Relaxed structures from a DFT study of interstitial H in amorphous InGaZnO4 (cooled at 270 K/ps)

They can include metastable forms and reference structures, such as a clean host or a free molecule. Learned potentials proposed many of the starting structures, and made any amorphous part.

A periodic cell (Ga24HIn24O96Zn24, charge +1), relaxed in HSE06:
169
Lattice="12.8664 0 0 0 12.8664 0 0 0 12.8664" pbc="T T T"
O 0.584 6.3 0.033
Zn 2.37 5.578 0.07
O 4.008 6.489 0.088
O 11.209 11.657 0.169
O 6.717 6.812 0.344
O 9.7 6.633 0.534
Zn 9.633 10.591 0.693
O 11.658 4.259 0.802
Zn 8.938 2.966 0.987
Zn 8.113 7.972 1.09
Ga 3.047 9.11 1.073
Zn 10.678 0.431 1.165
O 5.008 1.194 1.21
O 3.888 10.772 1.193
O 8.198 11.722 1.204
Zn 3.744 12.645 1.242
In 3.518 2.701 1.409
Ga 0.218 3.223 1.377
O 5.242 4.009 1.389
O 1.947 4.149 1.448
In 12.859 10.212 1.387
O 12.444 1.417 1.458
O 7.807 1.553 1.664
Ga 10.579 5.507 1.688
O 2.232 1.004 1.771
Zn 5.121 6.245 1.77
O 1.523 8.854 2.112
O 4.271 8.319 2.215
O 10.923 9.847 2.192
Zn 6.178 2.304 2.253
O 9.193 4.409 2.315
O 11.261 6.671 2.9
Zn 7.905 12.671 2.865
O 10.164 0.125 3.02
O 8.271 8.403 2.969
In 4.911 10.265 3.041
O 0.29 11.632 3.073
In 0.695 0.921 3.24
O 3.687 5.744 3.157
Ga 2.107 4.578 3.309
O 6.561 6.202 3.305
O 0.47 3.296 3.389
Zn 11.199 11.445 3.392
Ga 7.815 4.808 3.457
O 6.04 11.912 3.462
In 2.774 7.599 3.604
In 10.239 8.495 3.594
O 3.411 3.192 3.71
O 6.59 3.407 3.747
O 1.201 6.123 3.8
H 0.523 8.718 3.861
Zn 4.951 4.569 4.069
Ga 6.951 7.846 4.151
O 3.25 10.305 4.348
Ga 12.325 6.539 4.399
Zn 1.724 11.343 4.451
O 5.682 9.064 4.581
O 8.009 0.643 4.676
O 0.065 8.443 4.672
O 2.1 0.467 4.816
In 10.039 1.199 4.821
O 12.207 1.19 4.873
O 10.547 10.36 4.884
Zn 3.528 1.803 5.1
Ga 12.416 3.25 5.079
O 10.52 3.179 5.155
O 8.309 4.973 5.188
Zn 7.078 2.303 5.252
O 10.677 7.427 5.31
In 6.227 12.215 5.494
O 12.323 5.112 5.614
O 3.025 7.812 5.623
O 5.437 1.281 5.729
O 5.506 4.939 5.925
O 7.59 7.547 5.888
In 4.139 9.516 6.132
Ga 11.856 10.089 6.12
O 0.417 11.373 6.107
O 7.628 10.896 6.159
Zn 9.398 11.408 6.251
In 0.715 0.652 6.439
O 0.893 2.756 6.359
Ga 9.436 4.067 6.432
Zn 1.368 7.913 6.431
Ga 7.08 5.833 6.457
O 9.814 0.428 6.846
O 8.151 2.769 6.835
Ga 9.613 7.268 6.754
O 3.567 2.601 6.939
O 4.716 11.491 6.903
Ga 4.519 4.263 7.278
O 0.039 9.138 7.282
Ga 12.282 5.407 7.432
O 8.759 5.705 7.42
In 7.333 9.33 7.393
O 10.856 10.894 7.51
O 5.415 8.816 7.696
In 5.261 1.461 7.826
Ga 1.943 3.275 7.824
O 10.768 4.066 7.833
O 0.754 6.708 7.788
O 9.22 8.706 7.761
O 2.701 9.887 7.793
Ga 8.586 1.36 7.932
O 2.949 4.853 7.929
Ga 1.046 10.732 7.855
O 11.039 6.718 8.026
O 1.869 12.474 8.077
O 7.062 0.394 8.236
O 6.147 6.105 8.22
O 12.368 1.224 8.279
Zn 11.043 12.654 8.299
O 5.587 3.416 8.543
Ga 3.677 11.643 8.476
O 0.37 4.227 8.577
Ga 11.861 2.952 8.829
Ga 5.257 7.556 8.972
In 12.26 8.121 9.008
Zn 9.775 10.191 9.096
O 4.418 0.329 9.267
In 1.97 5.976 9.327
Ga 6.548 4.736 9.393
In 9.715 5.693 9.398
O 7.796 10.239 9.415
Zn 1.093 0.649 9.539
O 9.406 1.652 9.546
O 2.078 2.314 9.477
O 3.545 7.314 9.493
O 8.247 4.283 9.702
O 0.671 10.341 9.657
Zn 6.967 11.953 9.687
In 2.55 9.089 9.864
O 10.601 11.961 10.074
O 10.984 9.175 10.234
O 3.642 10.777 10.162
O 0.98 7.662 10.306
O 11.548 3.057 10.626
O 5.912 8.091 10.63
O 11.324 6.132 10.745
O 8.711 7.037 10.713
Zn 8.371 2.733 10.837
Zn 7.726 8.843 10.846
O 12.854 0.256 11.044
In 10.865 1.014 10.98
O 5.701 5.211 10.962
Ga 2.268 3.066 11.136
O 1.795 4.842 11.054
In 12.157 10.934 11.206
In 4.797 0.806 11.275
O 6.606 1.959 11.467
O 6.338 12.214 11.462
In 12.478 4.698 11.693
In 10.464 7.853 11.824
Ga 5.415 6.845 11.868
Zn 2.784 11.093 11.873
O 3.879 2.784 11.969
O 3.052 0.125 12.139
Zn 8.235 5.841 12.222
Ga 0.828 7.916 12.162
O 2.447 8.912 12.201
O 0.93 2.69 12.403
In 5.885 3.689 12.354
O 8.057 3.967 12.452
O 12.252 8.983 12.534
O 8.837 9.132 12.52
O 9.601 1.367 12.588
In 7.555 0.341 12.809
O 1.024 11.283 12.778
In 1.015 0.552 12.864

A periodic cell (Ga24HIn24O96Zn24, charge -1), relaxed in r2SCAN:
169
Lattice="12.8664 0 0 0 12.8664 0 0 0 12.8664" pbc="T T T"
In 1.106 0.512 0.002
In 7.518 0.451 0.001
Zn 2.411 5.605 0.05
O 10.307 6.108 0.063
O 3.947 6.848 0.212
O 6.742 6.89 0.483
Zn 9.663 10.762 0.671
Ga 3.332 8.749 0.92
Zn 8.988 3.045 1.049
O 11.734 4.175 1.024
Zn 10.745 0.611 1.124
O 5.186 1.145 1.148
O 3.913 10.623 1.112
O 8.127 11.754 1.219
Zn 3.931 12.543 1.214
Zn 7.992 8.212 1.298
In 3.593 2.639 1.363
Ga 0.38 3.207 1.356
O 5.261 4.03 1.384
O 2.101 4.192 1.439
O 12.575 1.384 1.478
In 0.256 10.024 1.524
O 2.41 0.922 1.797
O 7.886 1.627 1.761
Ga 10.676 5.561 1.796
H 9.37 7.413 1.846
Zn 5.194 6.373 1.948
O 1.735 8.576 1.915
O 11.027 9.973 2.048
Zn 6.227 2.384 2.26
O 9.195 4.544 2.305
O 4.463 8.303 2.364
O 10.229 0.176 2.921
Zn 7.91 12.662 2.873
O 11.261 6.718 3.079
In 4.829 10.277 3.087
O 0.437 11.59 3.056
O 8.009 8.975 3.15
In 0.864 0.895 3.257
Ga 2.248 4.58 3.306
O 3.79 5.79 3.268
Zn 11.355 11.543 3.309
O 0.639 3.277 3.387
O 6.661 6.373 3.398
In 10.097 8.617 3.406
Ga 7.857 4.935 3.485
O 5.915 11.976 3.459
O 3.523 3.155 3.726
O 1.298 6.113 3.694
In 2.726 7.735 3.712
O 6.665 3.481 3.771
Zn 4.984 4.54 4.143
Ga 6.911 8.044 4.287
O 3.077 10.084 4.321
Ga 12.545 6.608 4.388
Zn 1.63 11.231 4.637
O 8.064 0.552 4.662
O 10.642 10.506 4.728
In 10.12 1.185 4.761
O 12.283 1.209 4.818
O 5.63 9.236 4.776
O 2.191 0.409 4.87
O 0.095 8.345 4.917
O 10.554 3.197 5.037
Ga 12.474 3.273 5.027
Zn 3.583 1.774 5.148
Zn 7.148 2.241 5.19
O 8.397 5.088 5.194
O 10.396 8.059 5.443
In 6.211 12.132 5.505
O 12.339 5.151 5.566
O 5.517 1.268 5.732
O 3.034 7.702 5.769
O 5.537 4.889 5.995
O 7.522 7.588 6.005
Ga 11.659 9.508 5.991
Zn 9.454 11.37 6.05
In 4.072 9.475 6.226
O 0.344 11.42 6.172
O 0.944 2.778 6.332
O 7.662 10.89 6.258
Ga 9.477 4.06 6.378
In 0.736 0.662 6.459
Ga 7.051 5.831 6.515
Zn 1.313 7.892 6.503
O 9.916 0.375 6.775
O 8.225 2.721 6.764
Ga 9.444 7.305 6.766
O 4.666 11.503 6.88
O 3.612 2.571 6.987
Ga 4.5 4.252 7.349
Ga 12.252 5.317 7.431
O 8.694 5.635 7.439
O 12.85 9.129 7.418
O 10.674 10.604 7.4
In 7.326 9.389 7.569
O 10.815 3.988 7.711
In 5.369 1.49 7.835
O 0.704 6.624 7.838
O 10.979 6.699 7.809
O 5.385 8.901 7.834
O 2.632 9.93 7.779
Ga 0.938 10.747 7.843
Ga 8.745 1.347 7.898
Ga 1.902 3.26 7.872
O 2.906 4.847 7.911
Zn 11.159 12.442 8.101
O 1.903 12.515 8.098
O 8.959 8.312 8.24
O 7.192 0.456 8.285
O 12.349 1.2 8.302
O 6.136 6.143 8.307
Ga 3.645 11.673 8.485
O 5.604 3.449 8.63
O 0.321 4.141 8.653
Ga 11.689 2.908 8.943
In 12.166 7.97 9.045
Ga 5.245 7.594 9.066
Zn 9.768 10.177 9.119
O 4.565 0.289 9.254
In 1.955 5.959 9.375
In 9.504 6.061 9.365
Zn 1.078 0.665 9.537
O 9.639 1.814 9.451
O 2.148 2.296 9.512
Ga 6.545 4.778 9.492
O 3.517 7.345 9.473
O 7.801 10.335 9.52
O 0.723 10.47 9.697
Zn 6.962 12.053 9.731
O 8.274 4.419 9.825
In 2.518 9.135 9.823
O 10.657 11.932 9.892
O 3.663 10.8 10.163
O 0.976 7.695 10.292
O 11.003 9.225 10.286
O 11.334 6.365 10.446
O 5.89 8.161 10.733
O 11.473 3.144 10.778
Zn 8.571 2.828 10.894
O 8.629 7.152 10.933
Zn 7.699 8.953 10.948
In 10.839 0.852 11.021
O 0.019 0.283 11.058
Ga 2.335 3.103 11.149
O 2.309 4.906 11.089
O 5.661 5.28 11.063
In 12.199 10.942 11.217
In 4.821 0.79 11.267
O 6.728 1.979 11.393
O 6.353 12.214 11.523
In 11.943 4.917 11.855
In 10.454 7.973 11.907
O 3.974 2.693 11.97
Ga 5.456 6.902 11.981
Zn 2.813 10.989 11.962
Ga 0.846 7.91 12.136
O 2.451 8.948 12.124
O 3.119 0.019 12.181
In 5.945 3.659 12.347
Zn 8.312 5.907 12.426
O 9.546 1.55 12.537
O 1.117 2.628 12.474
O 8.051 4.038 12.544
O 12.289 8.974 12.602
O 8.83 9.212 12.634
O 10.946 11.989 12.687
O 0.558 6.233 12.769
O 0.943 11.258 12.828

A periodic cell (Ga24HIn24O96Zn24, charge -1), relaxed in HSE06:
169
Lattice="12.8664 0 0 0 12.8664 0 0 0 12.8664" pbc="T T T"
Zn 2.415 5.604 0.034
O 10.31 6.113 0.058
O 3.948 6.862 0.209
O 6.743 6.895 0.478
Zn 9.673 10.75 0.672
Ga 3.316 8.769 0.931
Zn 8.963 3.047 1.045
O 11.755 4.197 1.013
Zn 10.752 0.591 1.122
O 3.919 10.622 1.145
O 5.15 1.145 1.172
O 8.153 11.771 1.213
Zn 3.903 12.541 1.214
In 3.581 2.629 1.337
Ga 0.384 3.208 1.349
Zn 7.997 8.21 1.301
O 5.249 4.003 1.368
O 2.106 4.187 1.434
O 12.579 1.392 1.466
In 0.253 10.033 1.515
O 7.865 1.624 1.742
O 2.387 0.933 1.788
Ga 10.673 5.561 1.79
H 9.402 7.419 1.843
O 1.728 8.602 1.935
Zn 5.195 6.399 1.953
O 11.043 9.959 2.062
Zn 6.214 2.388 2.256
O 9.196 4.545 2.307
O 4.441 8.306 2.371
O 10.26 0.179 2.934
Zn 7.889 12.657 2.873
O 0.441 11.597 3.05
O 11.262 6.7 3.085
In 4.817 10.272 3.11
In 0.852 0.9 3.249
O 8.029 8.947 3.161
Ga 2.259 4.574 3.295
O 3.797 5.788 3.262
Zn 11.362 11.528 3.325
O 0.64 3.276 3.381
O 6.673 6.366 3.398
In 10.11 8.601 3.406
Ga 7.864 4.928 3.498
O 5.928 11.945 3.49
O 3.524 3.164 3.735
O 1.312 6.106 3.691
In 2.737 7.718 3.706
O 6.672 3.478 3.774
Zn 4.988 4.539 4.145
Ga 6.918 8.033 4.294
O 3.091 10.113 4.346
Ga 12.556 6.586 4.379
Zn 1.635 11.255 4.634
O 8.081 0.558 4.654
O 10.643 10.492 4.738
In 10.128 1.186 4.76
O 12.292 1.216 4.819
O 5.62 9.207 4.769
O 2.182 0.429 4.858
O 0.06 8.313 4.943
O 10.563 3.186 5.049
Ga 12.484 3.264 5.027
Zn 3.578 1.786 5.156
Zn 7.149 2.229 5.196
O 8.404 5.08 5.204
O 10.361 8.06 5.446
In 6.2 12.128 5.524
O 12.355 5.139 5.566
O 5.522 1.255 5.76
O 3.019 7.722 5.751
O 5.537 4.894 6.001
O 7.517 7.573 6.008
Ga 11.624 9.477 6.006
Zn 9.443 11.364 6.047
In 4.074 9.469 6.228
O 0.354 11.447 6.189
O 0.951 2.769 6.339
O 7.646 10.897 6.278
Ga 9.482 4.049 6.383
In 0.744 0.667 6.455
Ga 7.052 5.824 6.52
Zn 1.3 7.898 6.501
O 9.905 0.375 6.771
O 8.232 2.717 6.768
Ga 9.428 7.297 6.771
O 4.666 11.487 6.892
O 3.625 2.581 6.995
Ga 4.507 4.257 7.355
Ga 12.253 5.324 7.425
O 8.692 5.631 7.447
O 12.833 9.14 7.425
O 10.657 10.601 7.398
In 7.327 9.392 7.576
O 10.82 3.992 7.712
O 0.702 6.628 7.844
O 10.975 6.7 7.811
O 5.397 8.888 7.823
O 2.624 9.922 7.773
Ga 0.94 10.749 7.84
Ga 8.743 1.346 7.901
In 5.371 1.498 7.853
Ga 1.91 3.268 7.87
O 2.914 4.849 7.918
Zn 11.146 12.446 8.094
O 1.909 12.518 8.1
O 8.945 8.309 8.235
O 7.188 0.469 8.301
O 12.345 1.208 8.298
O 6.124 6.137 8.312
Ga 3.64 11.684 8.484
O 5.614 3.453 8.627
O 0.328 4.151 8.636
Ga 11.718 2.924 8.938
In 12.164 7.964 9.041
Ga 5.241 7.594 9.062
Zn 9.776 10.174 9.121
O 4.563 0.298 9.261
In 1.966 5.971 9.368
In 9.504 6.064 9.364
Zn 1.067 0.671 9.529
O 9.619 1.798 9.466
O 2.132 2.306 9.506
Ga 6.543 4.783 9.498
O 3.51 7.364 9.46
O 7.807 10.33 9.521
O 0.727 10.492 9.699
Zn 6.972 12.049 9.735
O 8.27 4.437 9.837
In 2.51 9.144 9.807
O 10.67 11.938 9.892
O 3.652 10.796 10.15
O 0.979 7.711 10.276
O 11.015 9.218 10.284
O 11.326 6.367 10.443
O 5.891 8.143 10.727
O 11.483 3.161 10.765
Zn 8.557 2.828 10.886
O 8.642 7.153 10.927
Zn 7.698 8.944 10.948
In 10.837 0.855 11.011
O 0.011 0.3 11.063
Ga 2.342 3.107 11.138
O 2.332 4.907 11.067
O 5.669 5.275 11.075
In 12.197 10.951 11.208
In 4.824 0.779 11.277
O 6.723 1.976 11.412
O 6.364 12.231 11.527
In 11.93 4.929 11.851
In 10.456 7.973 11.9
Zn 2.788 10.993 11.94
O 3.979 2.68 11.952
Ga 5.454 6.899 11.985
Ga 0.839 7.921 12.116
O 2.442 8.955 12.13
O 3.117 0.013 12.18
In 5.941 3.652 12.344
Zn 8.313 5.906 12.417
O 9.555 1.536 12.533
O 1.142 2.627 12.474
O 8.04 4.039 12.54
O 12.286 8.973 12.599
O 8.841 9.201 12.633
O 0.568 6.236 12.723
O 10.95 11.974 12.678
O 0.931 11.268 12.825
In 7.54 0.45 12.86
In 1.103 0.519 12.862

A periodic cell (Ga24HIn24O96Zn24, charge -1), relaxed in r2SCAN:
169
Lattice="12.8664 0 0 0 12.8664 0 0 0 12.8664" pbc="T T T"
In 0.969 0.518 0.032
O 0.586 6.309 0.035
O 0.855 11.246 0.05
Zn 2.396 5.644 0.132
O 3.938 6.817 0.127
O 6.711 6.867 0.433
Zn 9.512 10.813 0.547
O 9.752 6.704 0.667
O 11.68 4.307 0.878
Ga 3.389 8.826 0.895
Zn 8.927 3.019 1.024
Zn 10.629 0.615 1.111
O 5.084 1.154 1.145
Zn 8.111 8.109 1.137
O 3.933 10.682 1.132
O 8.001 11.774 1.193
Zn 3.811 12.569 1.185
In 3.531 2.666 1.386
Ga 0.244 3.248 1.421
O 5.203 4.035 1.384
O 2.009 4.178 1.441
O 12.459 1.434 1.497
In 0.142 9.933 1.62
O 7.79 1.63 1.734
O 2.305 0.968 1.759
Ga 10.615 5.537 1.819
Zn 5.202 6.404 1.897
O 1.829 8.557 1.861
O 10.755 10.204 1.912
Zn 6.139 2.353 2.282
O 4.565 8.327 2.264
O 9.203 4.423 2.351
O 10.142 0.242 2.931
Zn 7.893 12.719 2.861
O 8.352 8.487 3.005
H 12.362 8.808 2.956
In 4.914 10.285 3.045
O 0.401 11.641 3.066
O 3.743 5.827 3.188
O 11.121 6.588 3.215
Zn 11.293 11.602 3.238
In 0.8 0.9 3.259
Ga 2.204 4.608 3.298
O 0.541 3.3 3.394
O 6.636 6.274 3.388
In 10.411 8.702 3.424
Ga 7.842 4.847 3.495
O 5.973 11.982 3.479
O 3.47 3.199 3.719
O 1.249 6.11 3.711
In 2.701 7.746 3.669
O 6.587 3.453 3.768
Zn 4.965 4.628 4.109
Ga 7.045 7.947 4.21
O 3.152 10.092 4.29
Ga 12.506 6.605 4.448
Zn 1.661 11.215 4.565
O 8.032 0.627 4.673
O 5.774 9.177 4.659
O 10.772 10.508 4.726
O 2.188 0.419 4.835
In 10.086 1.191 4.807
O 12.254 1.194 4.845
O 0.225 8.268 5.047
Zn 3.566 1.794 5.119
Ga 12.459 3.263 5.08
Zn 7.12 2.305 5.233
O 10.557 3.184 5.158
O 8.33 4.961 5.227
O 10.555 8.048 5.533
In 6.289 12.19 5.517
O 12.339 5.137 5.637
O 5.483 1.289 5.713
O 3.127 7.686 5.72
O 5.523 4.933 5.97
O 7.616 7.56 5.959
Ga 11.81 9.529 6.027
In 4.16 9.461 6.149
O 7.735 10.866 6.139
Zn 9.545 11.299 6.05
O 0.421 11.333 6.154
O 0.942 2.744 6.345
In 0.749 0.606 6.434
Ga 9.461 4.043 6.461
Ga 7.091 5.833 6.5
Zn 1.437 7.838 6.553
O 9.897 0.33 6.792
O 8.209 2.695 6.829
Ga 9.529 7.335 6.835
O 4.75 11.462 6.87
O 3.597 2.593 6.959
Ga 4.521 4.26 7.32
O 8.761 5.663 7.449
O 10.786 10.594 7.394
Ga 12.286 5.324 7.48
O 0.089 9.106 7.487
In 7.349 9.423 7.498
In 5.341 1.482 7.81
O 5.432 8.841 7.757
O 2.722 9.902 7.784
Ga 8.689 1.263 7.909
Ga 1.934 3.233 7.865
O 10.778 4.01 7.854
O 0.758 6.607 7.881
Ga 1.016 10.718 7.866
O 2.947 4.817 7.986
O 11.028 6.679 7.993
Zn 11.178 12.416 8.103
O 1.93 12.481 8.075
O 7.118 0.353 8.192
O 8.998 8.43 8.192
O 12.376 1.145 8.262
O 6.171 6.096 8.274
Ga 3.692 11.632 8.46
O 5.601 3.425 8.597
O 0.35 4.112 8.639
Ga 11.788 2.841 8.896
Ga 5.298 7.561 9.011
In 12.244 7.998 9.096
Zn 9.802 10.145 9.097
O 4.499 0.312 9.223
In 9.672 5.76 9.431
In 2.015 5.967 9.401
Zn 1.105 0.582 9.539
O 9.489 1.648 9.512
O 2.124 2.258 9.513
Ga 6.556 4.734 9.47
O 3.584 7.318 9.521
O 7.799 10.34 9.475
O 0.784 10.456 9.747
Zn 6.91 12.016 9.718
O 8.259 4.28 9.787
In 2.584 9.123 9.845
O 10.698 11.856 9.876
O 3.688 10.821 10.17
O 11.015 9.162 10.299
O 1.024 7.669 10.351
O 11.516 3.012 10.701
O 11.357 6.169 10.734
O 5.959 8.117 10.664
O 8.718 7.029 10.848
Zn 7.779 8.87 10.824
Zn 8.496 2.727 10.917
O 0.017 0.248 11.042
In 10.798 0.805 11.006
O 5.622 5.253 11.007
O 1.865 4.84 11.129
In 4.724 0.799 11.237
Ga 2.245 3.041 11.161
In 12.188 10.91 11.25
O 6.603 1.991 11.4
O 6.258 12.232 11.481
In 12.469 4.677 11.706
Ga 5.447 6.894 11.918
In 10.492 7.887 11.915
Zn 2.68 11.04 11.915
O 3.872 2.741 11.978
O 2.989 0.067 12.139
O 2.489 9.011 12.108
Ga 0.892 7.949 12.206
O 0.923 2.696 12.449
In 5.89 3.684 12.358
Zn 8.267 5.89 12.373
O 9.454 1.574 12.506
O 8.004 4.043 12.53
O 8.812 9.192 12.516
O 12.282 8.97 12.605
O 10.857 12.08 12.606
In 7.391 0.456 12.855

A periodic cell (Ga24HIn24O96Zn24, charge -1), relaxed in HSE06:
169
Lattice="12.8664 0 0 0 12.8664 0 0 0 12.8664" pbc="T T T"
In 0.955 0.527 0.028
O 0.608 6.324 0.005
O 0.831 11.257 0.042
Zn 2.404 5.64 0.119
O 3.953 6.793 0.119
O 6.718 6.879 0.426
Zn 9.521 10.806 0.549
O 9.768 6.696 0.655
O 11.705 4.328 0.877
Ga 3.361 8.904 0.918
Zn 8.901 3.023 1.023
Zn 10.624 0.603 1.113
Zn 8.134 8.098 1.141
O 5.053 1.148 1.15
O 3.964 10.696 1.198
O 8.025 11.794 1.183
Zn 3.776 12.565 1.162
In 3.519 2.654 1.362
Ga 0.249 3.247 1.418
O 5.193 3.998 1.367
O 2.015 4.17 1.436
O 12.458 1.438 1.492
In 0.123 9.937 1.617
O 2.28 0.977 1.745
O 7.773 1.626 1.725
Ga 10.617 5.537 1.819
Zn 5.198 6.436 1.891
O 1.818 8.599 1.887
O 10.762 10.2 1.923
Zn 6.126 2.358 2.271
O 4.523 8.332 2.27
O 9.204 4.428 2.35
O 10.16 0.245 2.945
Zn 7.889 12.716 2.865
O 8.373 8.474 3.013
H 12.359 8.808 2.969
In 4.915 10.285 3.079
O 0.403 11.644 3.063
O 3.754 5.819 3.181
O 11.13 6.585 3.214
In 0.791 0.898 3.252
Ga 2.218 4.602 3.285
Zn 11.297 11.594 3.257
O 0.544 3.3 3.388
O 6.65 6.271 3.379
In 10.422 8.701 3.441
Ga 7.846 4.841 3.503
O 6.006 11.954 3.511
In 2.729 7.729 3.647
O 3.472 3.2 3.719
O 1.271 6.11 3.702
O 6.596 3.448 3.768
Zn 4.972 4.62 4.106
Ga 7.061 7.935 4.213
O 3.176 10.131 4.324
Ga 12.524 6.585 4.43
Zn 1.663 11.232 4.571
O 8.048 0.628 4.679
O 5.775 9.149 4.652
O 10.771 10.503 4.74
O 2.177 0.436 4.825
In 10.092 1.195 4.81
O 12.26 1.198 4.841
Zn 3.561 1.803 5.127
Ga 12.469 3.254 5.076
O 0.166 8.241 5.084
Zn 7.121 2.292 5.237
O 10.566 3.176 5.164
O 8.334 4.951 5.233
O 10.496 8.071 5.546
In 6.286 12.19 5.535
O 12.356 5.128 5.628
O 5.488 1.276 5.741
O 3.107 7.71 5.692
O 5.521 4.932 5.973
O 7.608 7.541 5.963
Zn 9.53 11.3 6.05
In 4.165 9.454 6.149
Ga 11.764 9.5 6.054
O 7.718 10.875 6.177
O 0.428 11.36 6.178
O 0.951 2.732 6.344
In 0.752 0.608 6.428
Ga 9.467 4.034 6.464
Ga 7.092 5.819 6.498
Zn 1.424 7.856 6.547
O 9.89 0.333 6.791
O 8.218 2.692 6.833
Ga 9.498 7.331 6.845
O 4.756 11.445 6.884
O 3.609 2.6 6.965
Ga 4.529 4.261 7.327
O 10.76 10.592 7.398
Ga 12.286 5.329 7.466
O 8.76 5.654 7.453
O 0.068 9.127 7.51
In 7.342 9.431 7.522
O 5.439 8.819 7.747
In 5.345 1.485 7.828
O 10.788 4.009 7.847
O 2.71 9.884 7.774
Ga 8.69 1.266 7.914
Ga 1.941 3.237 7.857
O 0.755 6.613 7.881
Ga 1.022 10.723 7.873
O 2.957 4.815 7.995
O 11.024 6.677 7.992
Zn 11.165 12.421 8.1
O 1.939 12.481 8.077
O 7.119 0.372 8.219
O 8.973 8.421 8.202
O 12.375 1.15 8.252
O 6.167 6.079 8.274
Ga 3.689 11.643 8.451
O 5.617 3.424 8.59
O 0.356 4.121 8.611
Ga 11.811 2.853 8.889
Ga 5.3 7.545 9.004
In 12.244 7.979 9.094
Zn 9.808 10.137 9.103
O 4.494 0.322 9.23
In 9.677 5.763 9.43
In 2.015 5.969 9.39
Zn 1.092 0.591 9.528
O 9.483 1.633 9.525
O 2.107 2.266 9.504
Ga 6.568 4.728 9.471
O 3.583 7.312 9.507
O 7.805 10.337 9.487
Zn 6.922 12.015 9.732
O 8.27 4.29 9.799
In 2.599 9.112 9.82
O 0.818 10.493 9.774
O 10.711 11.859 9.878
O 3.689 10.809 10.141
O 1.036 7.688 10.333
O 11.035 9.153 10.295
O 11.538 3.023 10.689
O 11.363 6.169 10.728
O 5.964 8.092 10.653
O 8.74 7.023 10.847
Zn 7.779 8.856 10.831
Zn 8.49 2.724 10.921
O 0.009 0.265 11.045
In 10.797 0.807 11.005
O 5.64 5.243 11.009
O 1.847 4.835 11.104
In 4.72 0.793 11.244
Ga 2.235 3.041 11.151
In 12.18 10.918 11.243
O 6.596 1.988 11.417
O 6.258 12.249 11.489
In 12.471 4.689 11.706
Zn 2.581 11.062 11.805
Ga 5.449 6.885 11.918
In 10.5 7.883 11.909
O 3.864 2.731 11.958
O 2.975 0.057 12.125
O 2.492 9.026 12.114
Ga 0.897 7.965 12.186
In 5.881 3.677 12.351
Zn 8.269 5.89 12.374
O 9.46 1.572 12.506
O 0.931 2.697 12.451
O 7.986 4.044 12.531
O 8.83 9.181 12.516
O 12.283 8.97 12.6
O 10.856 12.078 12.594
In 7.392 0.458 12.857
